Relaxed structures from a DFT study of N on P's site in GaP (F-43m)

They can include metastable forms and reference structures, such as a clean host or a free molecule. Learned potentials proposed many of the starting structures, and made any amorphous part.

A periodic cell (Ga128NP127), relaxed in HSE06:
256
Lattice="-10.93 10.93 10.93 10.93 -10.93 10.93 10.93 10.93 -10.93" pbc="T T T"
P 9.563 12.288 -9.563
Ga 8.194 10.919 -8.194
P 9.56 9.499 -6.896
P 6.831 12.293 -6.831
Ga 16.391 5.464 -5.465
Ga 8.194 8.201 -5.475
Ga 13.618 8.193 -5.509
Ga 5.463 10.932 -5.463
Ga 10.924 10.886 -5.509
Ga 8.196 13.659 -5.465
Ga 5.449 16.396 -5.449
P 6.839 4.107 -4.109
P 17.759 4.096 -4.096
P 4.124 6.829 -4.125
P 9.563 6.832 -4.107
P 15.002 6.834 -4.125
P 6.831 9.563 -4.102
P 12.287 9.556 -4.109
P 4.095 12.299 -4.095
P 9.566 12.27 -4.125
P 6.827 15.027 -4.096
P 4.072 17.759 -4.072
Ga 10.931 2.733 -2.735
Ga 2.748 5.466 -2.748
Ga 8.202 5.47 -2.735
Ga 13.661 5.464 -2.735
Ga 5.465 8.199 -2.736
Ga 10.925 8.193 -2.735
Ga 2.727 10.939 -2.727
Ga 8.196 10.93 -2.735
Ga 5.456 13.668 -2.727
Ga 2.688 16.4 -2.688
P 6.829 1.369 -1.369
P 17.769 1.356 -1.358
P 4.101 4.097 -1.369
P 9.564 4.099 -1.366
P 15.031 4.096 -1.368
P 1.375 6.83 -1.375
P 6.831 6.832 -1.366
P 12.296 6.831 -1.366
P 4.096 9.567 -1.368
P 9.563 9.564 -1.366
P 1.357 12.307 -1.358
P 6.827 12.299 -1.368
P 4.088 15.037 -1.358
P 1.3 17.764 -1.3
Ga 5.461 0 -0.001
Ga 10.93 0 -0.001
Ga 2.731 2.729 -0.001
Ga 8.196 2.733 0
Ga 13.678 2.717 0.001
Ga 0.003 5.466 -0.003
Ga 5.465 5.464 0
Ga 10.933 5.461 0.001
Ga 2.732 8.198 -0.001
Ga 8.193 8.202 0.001
Ga -0.005 10.933 0.005
Ga 5.449 10.946 0.001
Ga 2.688 13.707 0.006
Ga 2.721 19.131 -0.003
Ga 0.003 21.849 -0.003
Ga -0.18 16.575 0.18
P 6.83 -1.366 1.366
P 12.296 -1.366 1.367
P 4.072 1.34 1.369
P 15.054 1.34 1.364
P 9.563 1.366 1.367
P 1.366 4.098 1.366
P 6.822 4.09 1.368
P 12.305 4.09 1.365
P -1.367 6.831 1.367
P 4.098 6.831 1.367
P 9.563 6.831 1.367
P 1.366 9.564 1.367
P 6.822 9.573 1.365
P -1.367 12.305 1.367
P 4.072 12.323 1.364
P 1.3 15.094 1.369
N -1.367 17.761 1.367
P 4.089 17.761 1.367
P 1.3 20.429 1.364
Ga -2.553 16.575 2.553
Ga -0.18 18.948 2.553
Ga 10.929 -2.728 2.737
Ga 16.405 -2.729 2.736
Ga 2.688 -0.044 2.728
Ga 8.197 0 2.734
Ga 13.665 0 2.734
Ga -0.005 2.73 2.728
Ga 5.449 2.717 2.732
Ga 10.931 2.733 2.733
Ga 16.395 2.729 2.734
Ga -2.737 5.466 2.737
Ga 2.732 5.465 2.734
Ga 8.193 5.461 2.732
Ga 13.662 5.464 2.733
Ga 0.003 8.197 2.737
Ga 5.465 8.199 2.733
Ga 10.933 8.202 2.732
Ga -2.728 10.933 2.728
Ga 2.731 10.933 2.734
Ga 8.196 10.93 2.733
Ga 0.003 13.673 2.736
Ga 5.461 13.663 2.734
Ga 2.721 16.392 2.736
P -1.364 15.094 4.034
P -4.034 17.764 4.034
P 1.3 17.759 4.034
P 6.83 -4.099 4.099
P 12.296 -4.098 4.099
P 4.088 -1.374 4.091
P 9.565 -1.357 4.108
P 15.032 -1.367 4.098
P 1.357 1.356 4.091
P 6.827 1.364 4.101
P 12.297 1.369 4.102
P -1.367 4.098 4.099
P 4.096 4.096 4.101
P 9.563 4.099 4.1
P 15.026 4.097 4.102
P -4.108 6.83 4.108
P 1.375 6.833 4.108
P 6.831 6.831 4.1
P 12.296 6.832 4.1
P -1.366 9.564 4.099
P 4.101 9.566 4.102
P 9.564 9.564 4.1
P -4.091 12.307 4.091
P 1.365 12.3 4.098
P 6.829 12.294 4.102
P 4.095 15.03 4.098
Ga -2.728 13.707 5.421
Ga -5.421 16.4 5.421
Ga 10.93 -5.466 5.465
Ga 8.197 -2.731 5.465
Ga 13.665 -2.731 5.465
Ga 5.456 -0.005 5.46
Ga 10.929 0.016 5.481
Ga 2.727 2.724 5.46
Ga 8.196 2.733 5.469
Ga 13.657 2.738 5.474
Ga 0.001 5.465 5.465
Ga 5.465 5.464 5.469
Ga 10.925 5.47 5.468
Ga -2.734 8.198 5.465
Ga 2.748 8.197 5.481
Ga 8.202 8.193 5.468
Ga -5.46 10.939 5.46
Ga 0.001 10.933 5.465
Ga 5.47 10.925 5.474
Ga 8.198 13.647 5.481
Ga 2.734 13.661 5.467
Ga 0.003 16.392 5.455
P 9.563 -4.099 6.832
P 6.827 -1.364 6.829
P 12.297 -1.363 6.834
P 4.095 1.364 6.829
P 1.367 4.096 6.829
P 6.831 4.1 6.835
P 12.287 4.107 6.842
P -1.367 6.831 6.832
P 9.563 6.831 6.84
P -4.101 9.567 6.829
P 1.369 9.566 6.834
P 6.839 9.556 6.842
P -6.829 12.299 6.829
P -1.369 12.323 6.805
P 4.101 12.294 6.834
P 1.365 15.03 6.828
P 9.566 1.393 6.858
P 4.124 6.834 6.858
P 9.561 12.27 6.858
Ga 10.931 -8.201 8.198
Ga 8.196 -5.465 8.198
Ga 5.449 -2.733 8.182
Ga 10.931 -2.732 8.198
Ga 2.727 -0.005 8.189
Ga 8.196 0.004 8.198
Ga -0.001 2.717 8.182
Ga 5.463 2.731 8.196
Ga 10.924 2.777 8.242
Ga -2.733 5.464 8.198
Ga 2.735 5.464 8.198
Ga 8.194 5.462 8.209
Ga -5.469 8.199 8.198
Ga 0 8.199 8.198
Ga 5.509 8.192 8.242
Ga 10.933 8.201 8.209
Ga -8.196 10.932 8.196
Ga -2.732 10.946 8.182
Ga 2.741 10.925 8.203
Ga 8.202 10.886 8.242
Ga -5.46 13.668 8.189
Ga 5.47 13.654 8.203
P 9.564 -6.832 9.564
P 6.822 -4.097 9.555
P 4.096 -1.364 9.561
P 9.563 -1.366 9.564
P 1.367 1.364 9.561
P 6.831 1.37 9.565
P -1.365 4.09 9.555
P 4.102 4.1 9.565
P 9.56 4.164 9.629
P -4.1 6.832 9.564
P 1.366 6.831 9.564
P 6.896 6.828 9.63
P 9.566 9.498 9.63
P -6.835 9.563 9.565
P -1.368 9.573 9.555
P 4.109 9.556 9.572
P -9.565 12.293 9.565
P 1.369 12.294 9.562
Ga 8.202 -8.2 10.935
Ga 5.464 -5.465 10.929
Ga 2.732 -2.731 10.93
Ga 8.193 -2.733 10.926
Ga 0.001 0 10.93
Ga 5.465 0.004 10.929
Ga -2.733 2.733 10.929
Ga 2.735 2.733 10.929
Ga 8.194 2.743 10.927
Ga -5.468 5.47 10.935
Ga -0.001 5.461 10.926
Ga 5.475 5.462 10.927
Ga -2.732 8.201 10.927
Ga 2.735 8.193 10.935
Ga 5.509 10.886 10.936
Ga 8.377 8.018 11.11
P 6.831 -6.832 12.297
P 4.098 -4.098 12.297
P 1.375 -1.357 12.298
P 6.831 -1.366 12.296
P -1.367 1.366 12.297
P 4.124 1.393 12.299
P -4.1 4.099 12.297
P 1.366 4.099 12.296
P 6.896 4.164 12.294
P -1.367 6.831 12.297
P 4.107 6.831 12.297
P 6.896 9.498 12.299
Ga 5.465 -2.732 13.664
Ga 2.748 0.016 13.662
Ga 0 2.733 13.664
Ga 5.509 2.777 13.657
Ga -2.732 5.461 13.667
Ga 2.735 5.47 13.658
Ga -5.468 8.193 13.658
P 4.101 -1.363 15.031
P 1.369 1.369 15.031
P -1.368 4.09 15.038
P 4.109 4.107 15.021
Ga 2.731 -2.731 16.399
Ga 0.001 0 16.399
Ga 2.741 2.738 16.39
P 1.365 -1.367 17.765
P 1.369 4.097 17.759

A periodic cell (Ga128NP127), relaxed in DD-r2SCAN (10.7% exact exchange):
256
Lattice="-10.888 10.888 10.888 10.888 -10.888 10.888 10.888 10.888 -10.888" pbc="T T T"
P 9.526 12.241 -9.527
Ga 8.162 10.878 -8.162
P 9.523 9.463 -6.869
P 6.805 12.246 -6.805
Ga 8.162 8.169 -5.454
Ga 13.566 8.161 -5.487
Ga 10.882 10.844 -5.487
Ga 16.328 5.443 -5.444
Ga 5.442 10.89 -5.442
Ga 8.164 13.607 -5.444
Ga 5.428 16.333 -5.428
P 6.813 4.091 -4.093
P 17.691 4.08 -4.08
P 4.108 6.803 -4.109
P 9.526 6.805 -4.091
P 14.945 6.807 -4.109
P 6.805 9.527 -4.086
P 12.24 9.519 -4.093
P 9.529 12.223 -4.109
P 4.079 12.252 -4.08
P 6.801 14.97 -4.08
P 4.057 17.691 -4.057
Ga 2.737 5.445 -2.737
Ga 8.17 5.449 -2.724
Ga 13.609 5.443 -2.725
Ga 5.444 8.167 -2.725
Ga 10.883 8.161 -2.724
Ga 2.716 10.896 -2.717
Ga 8.164 10.887 -2.725
Ga 5.435 13.615 -2.717
Ga 2.678 16.337 -2.678
P 6.803 1.364 -1.364
P 17.701 1.351 -1.353
P 4.085 4.082 -1.364
P 9.527 4.083 -1.361
P 14.973 4.08 -1.362
P 1.369 6.803 -1.37
P 6.804 6.806 -1.361
P 12.249 6.804 -1.361
P 4.08 9.53 -1.362
P 9.526 9.527 -1.361
P 1.352 12.259 -1.353
P 6.801 12.252 -1.362
P 4.072 14.979 -1.353
P 1.296 17.696 -1.296
Ga 5.44 -0.001 -0.001
Ga 10.888 0 -0.001
Ga 2.721 2.719 -0.001
Ga 8.164 2.722 0
Ga 13.625 2.707 0.001
Ga 0.003 5.445 -0.004
Ga 5.443 5.443 0
Ga 10.891 5.44 0.001
Ga 2.722 8.166 -0.001
Ga 8.162 8.17 0.001
Ga -0.005 10.89 0.005
Ga 5.428 10.903 0.001
Ga 2.678 13.654 0.005
Ga 2.711 19.057 -0.003
Ga 0.003 21.766 -0.003
Ga -0.178 16.51 0.178
P 6.804 -1.361 1.361
P 12.249 -1.361 1.362
P 4.057 1.335 1.363
P 14.996 1.335 1.359
P 9.526 1.361 1.361
P 1.361 4.083 1.361
P 6.796 4.074 1.363
P 12.257 4.074 1.36
P -1.362 6.805 1.361
P 4.082 6.805 1.361
P 9.526 6.805 1.361
P 1.361 9.527 1.362
P 6.796 9.536 1.36
P -1.362 12.257 1.361
P 4.057 12.275 1.359
P 1.296 15.035 1.365
N -1.362 17.693 1.361
P 4.074 17.693 1.361
P 1.296 20.351 1.358
Ga -2.545 16.51 2.545
Ga -0.178 18.876 2.545
Ga 10.887 -2.718 2.726
Ga 16.341 -2.719 2.726
Ga 2.678 -0.044 2.717
Ga 8.165 0 2.723
Ga 13.612 -0.001 2.723
Ga -0.005 2.719 2.718
Ga 5.428 2.707 2.722
Ga 10.889 2.722 2.723
Ga 16.332 2.719 2.723
Ga -2.726 5.445 2.726
Ga 2.721 5.444 2.723
Ga 8.162 5.44 2.721
Ga 13.61 5.443 2.723
Ga 0.003 8.165 2.726
Ga 5.443 8.167 2.723
Ga 10.891 8.17 2.721
Ga -2.718 10.891 2.718
Ga 2.721 10.891 2.723
Ga 8.164 10.888 2.723
Ga 0.003 13.62 2.726
Ga 5.44 13.611 2.723
Ga 2.711 16.329 2.726
P -1.358 15.035 4.019
P -4.019 17.696 4.019
P 1.296 17.69 4.019
P 6.804 -4.084 4.084
P 12.249 -4.082 4.084
P 4.072 -1.369 4.075
P 9.528 -1.352 4.092
P 14.974 -1.361 4.083
P 1.352 1.351 4.075
P 6.801 1.358 4.085
P 12.25 1.364 4.087
P -1.362 4.083 4.083
P 4.08 4.08 4.085
P 9.526 4.083 4.084
P 14.968 4.082 4.087
P -4.092 6.803 4.092
P 1.369 6.807 4.092
P 6.804 6.804 4.084
P 12.249 6.806 4.084
P -1.361 9.527 4.084
P 4.085 9.528 4.087
P 9.527 9.527 4.084
P 6.803 12.246 4.087
P -4.075 12.259 4.075
P 1.36 12.252 4.083
P 4.079 14.971 4.083
Ga 10.888 -5.445 5.444
Ga 8.165 -2.721 5.444
Ga 13.612 -2.721 5.444
Ga 5.435 -0.005 5.439
Ga 2.716 2.714 5.439
Ga 8.164 2.723 5.447
Ga 0.001 5.444 5.444
Ga 5.444 5.443 5.447
Ga 10.883 5.449 5.447
Ga -2.724 8.166 5.444
Ga 8.17 8.161 5.447
Ga -5.44 10.896 5.439
Ga 0.001 10.891 5.444
Ga 2.723 13.608 5.446
Ga -2.718 13.654 5.401
Ga -5.401 16.337 5.401
Ga 0.003 16.329 5.434
Ga 10.887 0.015 5.46
Ga 13.604 2.727 5.453
Ga 2.737 8.165 5.46
Ga 5.448 10.883 5.453
Ga 8.166 13.595 5.46
P 9.526 -4.083 6.805
P 6.801 -1.36 6.803
P 12.25 -1.358 6.808
P 4.079 1.358 6.802
P 9.529 1.387 6.831
P 1.362 4.08 6.803
P 6.805 4.083 6.808
P 12.24 4.091 6.816
P -1.362 6.805 6.805
P 4.108 6.807 6.831
P 9.526 6.805 6.814
P -4.085 9.53 6.803
P 1.364 9.528 6.808
P 6.813 9.519 6.816
P 4.085 12.246 6.808
P 9.524 12.223 6.831
P -6.803 12.252 6.802
P -1.364 12.275 6.779
P 1.36 14.971 6.802
Ga 8.164 -5.444 8.166
Ga 5.428 -2.723 8.151
Ga 10.889 -2.722 8.166
Ga 2.716 -0.005 8.158
Ga 8.164 0.003 8.167
Ga -0.001 2.707 8.151
Ga 5.442 2.72 8.164
Ga 10.882 2.766 8.21
Ga -2.723 5.443 8.166
Ga 2.725 5.443 8.167
Ga 8.162 5.441 8.176
Ga -5.448 8.167 8.167
Ga 0 8.167 8.166
Ga 5.487 8.161 8.21
Ga 10.891 8.169 8.176
Ga 8.171 10.844 8.21
Ga -8.165 10.89 8.164
Ga -2.722 10.903 8.151
Ga 2.73 10.883 8.171
Ga -5.44 13.615 8.158
Ga 0.001 13.611 8.163
Ga 5.448 13.602 8.171
P 9.527 -6.805 9.527
P 6.796 -4.081 9.518
P 4.08 -1.359 9.524
P 9.526 -1.361 9.527
P 1.362 1.358 9.524
P 6.805 1.364 9.528
P -1.36 4.074 9.518
P 4.086 4.084 9.528
P -4.084 6.806 9.527
P 1.361 6.804 9.527
P -6.809 9.526 9.528
P -1.363 9.536 9.518
P 4.093 9.519 9.535
P -9.528 12.246 9.528
P 1.364 12.246 9.526
P 9.523 4.147 9.592
P 6.869 6.802 9.592
P 9.53 9.463 9.592
Ga 8.17 -8.169 10.893
Ga 5.443 -5.444 10.887
Ga 2.722 -2.721 10.888
Ga 8.162 -2.723 10.884
Ga 0.001 0 10.888
Ga 5.444 0.003 10.887
Ga -2.723 2.722 10.887
Ga 2.725 2.723 10.887
Ga 8.162 2.732 10.885
Ga -5.447 5.449 10.893
Ga -0.001 5.44 10.884
Ga 5.453 5.441 10.885
Ga -2.722 8.17 10.884
Ga 2.724 8.161 10.893
Ga 5.487 10.844 10.893
Ga 8.343 7.988 11.066
P 6.804 -6.805 12.25
P 4.082 -4.083 12.249
P 6.804 -1.361 12.249
P -1.362 1.361 12.249
P -4.084 4.083 12.25
P 1.361 4.083 12.249
P 6.869 4.147 12.246
P -1.362 6.805 12.249
P 4.091 6.805 12.249
P 1.369 -1.352 12.251
P 4.108 1.387 12.251
P 6.869 9.463 12.253
Ga 5.443 -2.722 13.611
Ga 2.737 0.015 13.61
Ga 0 2.722 13.611
Ga 5.487 2.766 13.605
Ga -2.722 5.44 13.614
Ga 2.724 5.449 13.606
Ga -5.447 8.161 13.606
P 4.085 -1.358 14.973
P 1.364 1.364 14.973
P -1.363 4.074 14.98
P 4.093 4.091 14.963
Ga 2.721 -2.721 16.335
Ga 0.001 -0.001 16.335
Ga 2.73 2.727 16.327
P 1.36 -1.362 17.696
P 1.364 4.082 17.691
Ga 0.001 2.719 19.055

A periodic cell (Ga128NP127), relaxed in r2SCAN:
256
Lattice="-10.9039 10.9039 10.9039 10.9039 -10.9039 10.9039 10.9039 10.9039 -10.9039" pbc="T T T"
P 9.54 12.259 -9.54
Ga 8.173 10.894 -8.174
P 9.536 9.477 -6.878
P 6.814 12.264 -6.815
Ga 16.352 5.451 -5.452
Ga 8.173 8.181 -5.461
Ga 13.586 8.173 -5.495
Ga 10.898 10.861 -5.495
Ga 8.176 13.627 -5.452
Ga 5.449 10.906 -5.45
Ga 5.436 16.356 -5.436
P 6.822 4.097 -4.098
P 12.265 4.089 -4.092
P 17.716 4.086 -4.086
P 4.113 6.813 -4.114
P 9.54 6.815 -4.097
P 14.966 6.817 -4.114
P 6.814 9.54 -4.091
P 12.258 9.533 -4.098
P 9.542 12.241 -4.114
P 4.085 12.27 -4.086
P 6.811 14.991 -4.086
P 4.062 17.717 -4.063
Ga 10.904 2.727 -2.729
Ga 2.74 5.452 -2.741
Ga 8.181 5.457 -2.728
Ga 13.628 5.451 -2.729
Ga 5.451 8.179 -2.729
Ga 10.898 8.173 -2.728
Ga 2.72 10.912 -2.721
Ga 8.176 10.903 -2.729
Ga 5.443 13.635 -2.721
Ga 2.682 16.361 -2.682
P 1.361 1.36 -1.362
P 6.812 1.366 -1.366
P 17.726 1.353 -1.354
P 4.09 4.087 -1.366
P 9.54 4.089 -1.363
P 14.994 4.086 -1.364
P 1.371 6.813 -1.371
P 6.814 6.815 -1.363
P 12.266 6.814 -1.363
P 4.085 9.544 -1.364
P 9.539 9.541 -1.363
P 1.354 12.277 -1.354
P 6.811 12.27 -1.364
P 4.078 15.001 -1.354
P 1.298 17.722 -1.299
Ga 5.448 -0.001 -0.001
Ga 10.903 0 -0.001
Ga 2.724 2.723 -0.001
Ga 8.176 2.726 0
Ga 13.644 2.711 0.001
Ga 10.907 5.448 0.001
Ga 0.003 5.453 -0.003
Ga 5.451 5.451 0
Ga 2.725 8.178 -0.001
Ga 8.173 8.182 0.001
Ga -0.006 10.906 0.005
Ga 5.436 10.919 0.001
Ga 2.682 13.673 0.005
Ga 2.715 19.085 -0.003
Ga 0.002 21.798 -0.003
Ga -0.177 16.532 0.177
P 6.813 -1.363 1.363
P 12.266 -1.363 1.364
P 4.062 1.337 1.366
P 15.017 1.337 1.361
P 9.54 1.363 1.363
P 1.362 4.089 1.363
P 6.805 4.08 1.365
P 12.275 4.08 1.362
P -1.364 6.815 1.363
P 4.088 6.815 1.363
P 9.54 6.815 1.363
P 1.362 9.541 1.364
P 6.805 9.55 1.362
P -1.364 12.275 1.363
P 4.062 12.293 1.361
P 1.298 15.057 1.367
N -1.364 17.719 1.364
P 4.08 17.719 1.363
P 1.298 20.381 1.36
Ga -2.551 16.532 2.55
Ga -0.177 18.906 2.55
Ga 10.902 -2.722 2.73
Ga 16.364 -2.723 2.73
Ga 2.682 -0.043 2.722
Ga 8.176 0 2.728
Ga 13.632 -0.001 2.728
Ga -0.006 2.724 2.722
Ga 5.436 2.711 2.726
Ga 10.904 2.726 2.727
Ga 16.355 2.723 2.728
Ga 8.173 5.448 2.726
Ga -2.731 5.453 2.73
Ga 2.725 5.451 2.728
Ga 13.629 5.451 2.727
Ga 0.003 8.177 2.73
Ga 5.451 8.179 2.727
Ga 10.907 8.182 2.726
Ga -2.722 10.906 2.722
Ga 2.724 10.907 2.728
Ga 8.176 10.904 2.727
Ga 0.002 13.64 2.73
Ga 5.448 13.63 2.728
Ga 2.715 16.352 2.73
P -1.361 15.057 4.026
P -4.026 17.722 4.026
P 1.298 17.715 4.026
P 6.813 -4.09 4.09
P 12.266 -4.088 4.09
P 4.078 -1.371 4.081
P 9.541 -1.354 4.098
P 14.995 -1.363 4.089
P 1.354 1.353 4.081
P 6.811 1.36 4.091
P 12.267 1.366 4.093
P -1.365 4.089 4.09
P 4.085 4.086 4.091
P 9.539 4.089 4.09
P 14.989 4.088 4.093
P -4.099 6.813 4.098
P 1.371 6.816 4.098
P 6.814 6.814 4.09
P 12.266 6.815 4.09
P -1.364 9.541 4.09
P 4.09 9.542 4.093
P 9.54 9.541 4.09
P -4.082 12.277 4.081
P 1.361 12.27 4.089
P 6.812 12.264 4.093
P 4.085 14.993 4.089
Ga 5.443 -0.005 5.448
Ga 2.72 2.718 5.448
Ga -5.448 10.912 5.448
Ga -2.722 13.673 5.409
Ga -5.41 16.361 5.409
Ga 0.002 16.352 5.443
Ga 10.903 -5.453 5.452
Ga 8.176 -2.725 5.453
Ga 13.632 -2.725 5.452
Ga 10.902 0.015 5.468
Ga 8.176 2.727 5.456
Ga 13.624 2.731 5.461
Ga 0 5.452 5.453
Ga 5.451 5.451 5.456
Ga 10.898 5.457 5.455
Ga -2.728 8.178 5.452
Ga 2.74 8.178 5.468
Ga 8.181 8.173 5.455
Ga 0 10.907 5.452
Ga 5.456 10.899 5.461
Ga 2.727 13.628 5.454
Ga 8.177 13.615 5.468
P 9.54 -4.089 6.815
P 6.811 -1.362 6.813
P 12.267 -1.36 6.818
P 4.085 1.36 6.813
P 9.542 1.389 6.841
P 1.363 4.086 6.813
P 6.814 4.089 6.818
P 12.258 4.097 6.825
P -1.364 6.815 6.815
P 4.113 6.817 6.841
P 9.54 6.815 6.824
P -4.092 9.544 6.813
P 1.365 9.542 6.818
P 6.822 9.533 6.825
P 9.538 12.241 6.841
P -6.813 12.27 6.813
P -1.366 12.293 6.79
P 4.091 12.264 6.818
Ga 10.904 -8.181 8.179
Ga 8.176 -5.452 8.178
Ga 5.436 -2.726 8.163
Ga 10.904 -2.726 8.178
Ga 2.72 -0.005 8.17
Ga 8.176 0.003 8.179
Ga -0.002 2.711 8.163
Ga 5.449 2.724 8.177
Ga 10.898 2.769 8.222
Ga 8.173 5.449 8.188
Ga -2.728 5.451 8.178
Ga 2.728 5.451 8.179
Ga -5.456 8.179 8.179
Ga -0.001 8.179 8.178
Ga 5.494 8.173 8.222
Ga 10.906 8.181 8.188
Ga -8.177 10.906 8.177
Ga -2.727 10.919 8.163
Ga 2.733 10.899 8.183
Ga 8.182 10.861 8.222
Ga -5.448 13.635 8.17
Ga 5.456 13.622 8.183
P 9.54 -6.815 9.541
P 6.805 -4.087 9.533
P 4.085 -1.362 9.538
P 9.539 -1.363 9.541
P 1.363 1.36 9.538
P 6.814 1.366 9.542
P -1.363 4.08 9.533
P 4.091 4.089 9.542
P -4.091 6.815 9.541
P 1.362 6.814 9.541
P -6.819 9.54 9.542
P -1.366 9.55 9.533
P 4.098 9.533 9.549
P 1.365 12.264 9.54
P 9.536 4.153 9.605
P 6.877 6.811 9.605
P 9.543 9.477 9.605
Ga 8.181 -8.18 10.909
Ga 5.451 -5.452 10.903
Ga 2.725 -2.725 10.904
Ga 8.173 -2.727 10.901
Ga 0 0 10.904
Ga 5.451 0.003 10.903
Ga -2.728 2.726 10.903
Ga 2.728 2.727 10.903
Ga 8.173 2.736 10.901
Ga -0.002 5.448 10.901
Ga 5.461 5.449 10.901
Ga -5.456 5.457 10.909
Ga -2.726 8.182 10.901
Ga 2.727 8.173 10.909
Ga 5.494 10.861 10.909
Ga 8.353 8.002 11.081
P 6.813 -6.815 12.268
P 4.088 -4.089 12.267
P 1.371 -1.354 12.269
P 6.814 -1.363 12.267
P -1.364 1.363 12.267
P 4.113 1.389 12.27
P -4.091 4.089 12.268
P 1.362 4.089 12.267
P 6.877 4.153 12.264
P -1.364 6.815 12.267
P 4.096 6.815 12.267
P 6.877 9.477 12.271
Ga 5.451 -2.726 13.632
Ga 2.74 0.015 13.63
Ga -0.001 2.726 13.632
Ga 5.494 2.769 13.626
Ga -2.726 5.448 13.634
Ga 2.727 5.457 13.626
Ga -5.456 8.173 13.626
P 4.09 -1.36 14.995
P 1.365 1.366 14.995
P -1.366 4.08 15.002
P 4.098 4.097 14.985
Ga 2.724 -2.725 16.359
Ga 0 -0.001 16.359
Ga 2.733 2.731 16.352
P 1.361 -1.363 17.722
P 1.365 4.087 17.717
